Relaxed point defects in Ag3TaS4 (P-43m)

Each is one defect in a periodic cell, named by the atoms that it adds and removes. Nearby atoms may have rearranged, and its site needn't be the most stable one. Unless it was free, the lattice is the bulk crystal's, which may come from another functional.

One S vacancy (Ag18S23Ta6, charge -2), loosely relaxed in r2SCAN+rVV10:
47
Lattice="-6.0151 -6.0151 6.0151 -6.0151 6.0151 6.0151 -6.0151 0 -12.0303" pbc="T T T"
Ta -8.951 2.855 -9.013
Ag -9.166 -0.175 -8.823
S -7.653 1.506 -7.648
S -10.305 -1.995 -7.427
Ag -8.941 3.015 -6.012
Ag -9.298 -3.649 -5.638
S -13.45 -1.972 -4.294
S -7.577 -1.422 -4.324
S -10.329 1.715 -4.309
S -13.721 4.275 -4.263
Ag -11.694 -3.738 -3.087
Ta -8.974 -2.839 -3.064
Ag -14.766 -0.134 -3.135
Ag -3.077 0.067 -3.059
Ag -6.02 -2.86 -2.985
Ta -15.041 2.845 -2.983
Ta -9.063 3.164 -3.012
Ag -8.907 0.13 -2.852
Ag -12.069 2.899 -2.875
S -7.741 -4.299 -1.778
S -10.448 -1.55 -1.762
S -16.279 -1.702 -1.739
S -10.454 4.499 -1.733
S -4.294 -1.619 -1.622
S -7.635 1.919 -1.629
S -13.759 1.552 -1.515
Ag -9.088 -2.877 -0.085
Ag -9.122 3.185 -0.018
S -10.411 -4.23 1.628
S -7.639 -1.64 1.638
S -13.833 -1.429 1.661
S -4.331 1.549 1.666
S -10.38 1.761 1.664
S -7.669 4.43 1.652
Ag -15.728 0.436 2.608
Ag -12.061 -2.764 2.922
Ag -5.968 3.031 2.921
Ta -9.016 -2.952 2.977
Ag -5.959 -2.998 2.968
Ag -8.996 0.055 2.951
Ta -9.001 3.07 2.999
S -7.683 -4.336 4.293
S -7.635 1.705 4.306
S -10.313 -1.602 4.367
Ag -8.979 -3.029 6.032
Ag -9.001 2.966 6.024
S -10.339 1.524 7.641

One Ag vacancy (Ag17S24Ta6, charge -1), loosely relaxed in r2SCAN+rVV10:
47
Lattice="-6.0151 -6.0151 6.0151 -6.0151 6.0151 6.0151 -6.0151 0 -12.0303" pbc="T T T"
S -7.686 -1.65 -10.346
Ag -9.022 0.016 -8.955
S -7.617 1.711 -7.74
S -10.363 -1.689 -7.646
Ag -9.024 -3.07 -5.986
Ag -9.007 2.943 -6.046
S -7.665 -1.655 -4.355
S -10.423 -4.294 -4.291
S -13.621 -1.737 -4.299
S -10.363 1.644 -4.341
Ta -15.018 -3.016 -3.012
Ta -9.035 -3.01 -3.005
Ag -6.015 -3.009 -3.005
Ag -3.009 0.01 -3.009
Ta -15.039 3.001 -2.996
Ag -12.028 3.001 -3.009
Ta -9.017 3.006 -3.022
Ag -9.05 -0.026 -2.945
S -7.663 -4.363 -1.652
S -10.432 -1.731 -1.72
S -4.351 -1.657 -1.661
S -13.69 1.641 -1.676
S -7.668 1.673 -1.66
S -10.358 4.367 -1.686
Ag -9.039 -2.954 -0.025
Ag -9.027 3.027 -0.009
S -10.357 -4.339 1.646
S -13.695 -1.681 1.629
S -7.665 -1.658 1.668
S -10.363 1.67 1.656
S -4.366 1.651 1.651
S -7.676 4.36 1.661
Ag -15.042 0.021 2.939
Ag -12.029 -3.001 2.988
Ta -9.02 -3.001 3.006
Ag -6.013 -3.01 3.024
Ag -9.02 0.005 3.007
Ta -9.02 3.014 3.007
Ag -6.011 3.01 3.006
S -10.373 -1.658 4.347
S -7.687 -4.343 4.366
S -7.677 1.671 4.357
Ag -9.004 -2.959 6.04
Ag -9.018 3.023 6.024
S -10.372 1.665 7.674
Ag -8.983 -0.031 8.96
S -10.37 -1.659 10.368

One Ta vacancy (Ag18S24Ta5, charge -5), loosely relaxed in r2SCAN+rVV10:
47
Lattice="-6.0151 -6.0151 6.0151 -6.0151 6.0151 6.0151 -6.0151 0 -12.0303" pbc="T T T"
Ag -9.013 0.017 -8.928
S -7.609 1.748 -7.745
S -10.291 -1.719 -7.611
Ag -8.971 2.95 -5.986
Ag -9.018 -3.05 -5.106
S -10.734 -4.738 -4.72
S -7.307 -1.363 -4.708
S -13.592 -1.711 -4.251
S -10.316 1.571 -4.313
Ag -6.933 -3.062 -3.002
Ta -15.025 -2.987 -2.991
Ag -11.109 -3.041 -3.009
Ag -9.012 -0.921 -3.007
Ag -14.956 0.024 -3.019
Ag -3.087 0.023 -3.001
Ag -12.009 2.94 -2.984
Ag -6.034 2.947 -3.033
Ta -9.021 2.973 -3.011
S -4.453 -1.714 -1.771
S -7.726 1.572 -1.708
S -10.32 4.37 -1.73
S -16.366 -1.636 -1.638
S -13.774 1.755 -1.616
S -10.721 -1.345 -1.305
Ag -9.025 -3.047 -0.903
Ag -9.077 2.944 -0.035
S -10.286 -4.259 1.614
S -7.747 -1.718 1.594
S -1.653 -1.636 1.648
S -7.694 4.378 1.63
S -13.739 -1.642 1.723
S -10.438 1.746 1.728
S -4.356 1.686 1.663
Ag -9.029 0.017 2.907
Ta -9.02 -2.989 3.021
Ta -3.005 -2.988 2.989
Ag -6.012 -2.888 3.007
Ag -15.048 0.838 3.012
Ta -9.033 3.027 2.985
Ag -6.014 3.075 3.005
S -7.672 1.687 4.347
S -7.665 -4.327 4.381
S -10.372 -1.637 4.363
S -13.341 1.263 4.726
Ag -9.075 3.114 5.968
Ag -8.966 -2.906 6.056
S -10.377 1.691 7.644

One interstitial S atom (Ag18S25Ta6, charge -2), loosely relaxed in r2SCAN+rVV10:
49
Lattice="-6.0151 -6.0151 6.0151 -6.0151 6.0151 6.0151 -6.0151 0 -12.0303" pbc="T T T"
S -7.736 1.636 -7.687
S -10.331 -1.705 -7.633
Ag -8.906 -3.128 -6.133
Ag -9.135 2.834 -6.002
S -10.61 -4.303 -4.351
S -7.749 -1.411 -4.307
S -10.488 1.603 -4.288
Ta -8.864 -3.162 -3.183
Ag -12.044 3.227 -3.148
Ag -12.112 -2.962 -2.959
Ta -9.052 2.914 -2.985
Ag -9.185 -0.034 -2.853
Ag -3.011 0.018 -2.936
Ag -6.018 2.82 -2.878
S -13.653 1.636 -2.03
S -4.457 -1.68 -1.785
S -10.338 4.423 -1.716
S -10.36 -1.811 -1.636
S -16.349 -1.608 -1.599
S -7.67 -4.317 -1.459
S -7.756 1.598 -1.545
Ag -8.921 3.222 -0.011
Ag -8.993 -2.967 0.096
S -13.428 1.369 1.34
S -1.765 -1.541 1.543
S -13.638 -1.995 1.624
S -10.024 1.612 1.598
S -10.344 -4.356 1.713
S -4.448 1.698 1.702
S -7.582 4.465 1.723
S -7.649 -1.646 1.763
Ag -11.932 2.829 2.818
Ta -3.048 -2.979 2.889
Ag -14.931 -0.083 2.883
Ag -3.104 0.012 3.017
Ta -8.942 3.043 3.007
Ta -3.04 3.025 3.029
Ta -9.033 -2.993 3.063
Ag -6.032 -3.015 3.12
Ag -6.001 3.097 3.116
Ag -8.884 0.01 3.176
S -10.42 -1.639 4.371
S -7.706 -4.342 4.45
S -7.631 1.761 4.483
Ag -9.122 -2.993 6.046
Ag -9.177 3.116 5.965
S -10.51 1.73 7.583
S -7.735 -1.662 7.662
Ag -9.17 0.012 8.841

One interstitial Ag atom (Ag19S24Ta6, charge +1), loosely relaxed in r2SCAN+rVV10:
49
Lattice="-6.0151 -6.0151 6.0151 -6.0151 6.0151 6.0151 -6.0151 0 -12.0303" pbc="T T T"
Ag -9.008 -0.035 -9.013
S -7.686 1.655 -7.665
S -10.322 -1.718 -7.645
Ag -8.973 -3.027 -5.981
Ag -9.018 3.063 -6.046
S -10.333 1.737 -4.376
S -10.413 -4.281 -4.317
S -7.698 -1.596 -4.325
S -13.683 4.303 -4.338
Ta -8.982 3.089 -3.051
Ta -9.057 -2.934 -2.973
Ag -15.029 -0.036 -2.975
Ag -3.03 -0.032 -3.011
Ag -9.046 0.07 -2.983
Ta -14.998 2.961 -2.971
Ag -11.995 3.028 -2.99
Ag -12.058 -2.943 -2.938
S -4.383 -1.719 -1.681
S -7.657 1.744 -1.696
S -10.327 4.431 -1.713
S -7.718 -4.287 -1.615
S -10.4 -1.576 -1.628
S -13.601 1.595 -1.61
Ag -9.071 -2.926 0.027
Ag -9.059 3.033 -0.033
Ag -13.04 1.055 1.024
S -13.617 -1.576 1.58
S -10.431 1.6 1.578
S -7.719 4.31 1.65
S -10.366 -4.357 1.654
S -7.639 -1.684 1.689
S -4.358 1.603 1.657
Ag -5.993 -3.054 3.042
Ag -12.003 -2.967 2.977
Ta -9.002 -3.037 3.018
Ag -9.047 -0.031 2.984
Ag -14.994 0.074 2.96
Ag -6.045 2.948 2.971
Ag -12.065 2.988 2.985
Ta -9.069 2.965 2.977
Ta -3.029 2.975 2.996
S -7.727 1.624 4.316
S -4.402 4.322 4.324
S -7.672 -4.408 4.356
S -10.347 -1.689 4.37
Ag -9.018 -3.069 6.018
Ag -9.03 2.971 6.017
S -7.698 -1.686 7.669
S -10.333 1.624 7.723

S in place of one Ag atom (Ag17S25Ta6, charge +1), loosely relaxed in r2SCAN+rVV10:
48
Lattice="-6.0151 -6.0151 6.0151 -6.0151 6.0151 6.0151 -6.0151 0 -12.0303" pbc="T T T"
S -7.634 -1.648 -10.297
Ag -8.912 -0.038 -8.79
S -10.373 -1.712 -7.628
S -7.505 1.608 -7.582
S -10.231 4.223 -7.6
Ag -9.1 -3.123 -5.963
Ag -8.99 2.786 -5.957
S -7.673 -1.696 -4.373
S -10.449 -4.337 -4.244
S -10.386 1.599 -4.246
S -12.675 -2.191 -3.802
Ag -6.009 2.971 -3.082
Ta -9.012 -3.029 -3
Ag -3.007 -0.004 -3.014
Ta -15.01 3.009 -2.976
Ta -9.005 2.98 -2.971
Ta -14.82 -3.067 -2.944
Ag -9.004 -0.056 -2.927
Ag -12.013 3.021 -2.911
S -7.639 -4.368 -1.666
S -10.406 -1.739 -1.699
S -4.306 -1.68 -1.646
S -13.688 1.635 -1.626
S -7.62 1.648 -1.647
S -10.315 4.35 -1.61
Ag -9.006 -2.986 -0.031
Ag -8.928 3.014 0.027
S -10.329 -4.356 1.617
S -13.727 -1.698 1.644
S -7.643 -1.643 1.643
S -10.292 1.668 1.676
S -7.589 4.362 1.698
S -4.199 1.566 1.799
Ta -8.992 -3.006 2.966
Ag -5.995 -3.001 2.983
Ag -15.06 0 3.01
Ag -8.978 -0.003 3.04
Ag -11.986 2.999 3.001
Ta -8.947 3.009 3.029
Ag -5.911 2.989 3.013
S -7.656 -4.348 4.331
S -10.387 -1.68 4.304
S -7.604 1.659 4.377
Ag -9.273 -3.228 5.914
Ag -8.931 3.028 6.041
S -8.222 -1.305 7.284
S -10.342 1.681 7.664
Ag -9.215 0.063 9.203

Ag in place of one Ta atom (Ag19S24Ta5, charge -4), loosely relaxed in r2SCAN+rVV10:
48
Lattice="-6.0151 -6.0151 6.0151 -6.0151 6.0151 6.0151 -6.0151 0 -12.0303" pbc="T T T"
S -7.668 -1.664 -10.306
Ta -9.018 -3.004 -8.948
Ag -9.028 0.007 -8.923
S -7.606 1.7 -7.714
S -10.343 -1.68 -7.582
Ag -8.981 2.953 -6.003
Ag -9.007 -3.008 -5.664
S -10.671 -4.664 -4.674
S -7.35 -1.355 -4.674
S -13.615 -1.669 -4.345
S -10.343 1.611 -4.326
Ag -6.034 2.937 -3.067
Ag -9.024 -3.061 -2.972
Ta -14.975 -3.001 -3.022
Ag -11.712 -3.013 -3.031
Ag -6.336 -2.999 -3.019
Ag -9.015 -0.341 -3.019
Ag -14.95 0.01 -3.005
Ag -3.09 0.005 -3.009
Ta -9.023 2.999 -3.009
Ag -12.014 2.935 -2.942
S -16.34 -1.671 -1.671
S -4.431 -1.675 -1.679
S -7.705 1.61 -1.688
S -10.345 4.368 -1.683
S -13.723 1.688 -1.574
S -10.684 -1.373 -1.37
Ag -9.033 -3.004 -0.282
Ag -9.065 2.956 -0.013
S -10.346 -4.336 1.583
S -7.688 -1.667 1.577
S -4.319 1.671 1.646
S -13.715 -1.649 1.68
S -10.437 1.701 1.698
S -7.713 4.345 1.666
Ta -9.023 -3.005 2.925
Ag -9.016 0.011 2.913
Ag -6.011 -2.888 3.01
Ag -15.043 0.238 2.999
Ta -9.078 3.014 3.017
Ag -6.012 3.016 3.007
S -7.679 -4.333 4.308
S -10.373 -1.666 4.286
S -7.706 1.674 4.368
S -13.394 1.367 4.65
Ag -8.983 -2.928 5.991
Ag -9.061 3.089 6.035
S -10.364 1.683 7.717

Ta in place of one Ag atom (Ag17S24Ta7, charge +2), relaxed in r2SCAN+rVV10:
48
Lattice="-6.0151 -6.0151 6.0151 -6.0151 6.0151 6.0151 -6.0151 0 -12.0303" pbc="T T T"
Ag -8.937 0.012 -9.06
S -7.463 1.704 -7.69
Ag -9.083 -2.945 -6.016
Ag -8.962 3.081 -6.008
S -10.354 1.688 -4.402
S -13.668 4.335 -4.374
S -10.585 -4.311 -4.329
S -13.47 -1.696 -4.327
S -7.71 -1.68 -4.34
Ag -9.071 -0.003 -3.056
Ta -15.036 -3.006 -3.007
Ta -12.028 -3.004 -3
Ta -9.02 -3.007 -3.004
Ag -14.963 -0.009 -2.969
Ag -3.008 -0.009 -3.004
Ta -15.022 3.007 -3.014
Ag -12.027 3.002 -3.007
Ta -9.03 3.01 -2.996
Ag -6.021 3.013 -2.954
S -7.725 -4.338 -1.667
S -16.343 -1.671 -1.677
S -10.58 -1.687 -1.687
S -4.356 -1.673 -1.655
S -7.71 1.622 -1.675
S -13.697 1.685 -1.609
S -10.387 4.333 -1.635
Ag -9.085 -3.043 -0.003
Ag -9.015 2.982 0.009
S -7.702 -1.681 1.62
S -10.397 -4.357 1.682
S -13.697 -1.609 1.715
S -10.375 1.646 1.665
S -4.306 1.675 1.679
S -7.675 4.345 1.656
Ta -9.019 -3.014 3.008
Ag -6.001 -3.009 2.954
Ag -9.017 -0.014 3.009
Ag -12.019 2.996 3.013
Ta -9.021 2.996 3.008
Ag -6.024 3.006 3.007
Ag -15.117 0.015 3.06
S -7.644 -4.359 4.336
S -4.344 -1.618 4.306
S -10.335 -1.679 4.397
S -7.665 1.65 4.353
Ag -8.973 -3.058 6.02
Ag -9.026 2.987 6.009
S -10.324 1.619 7.693
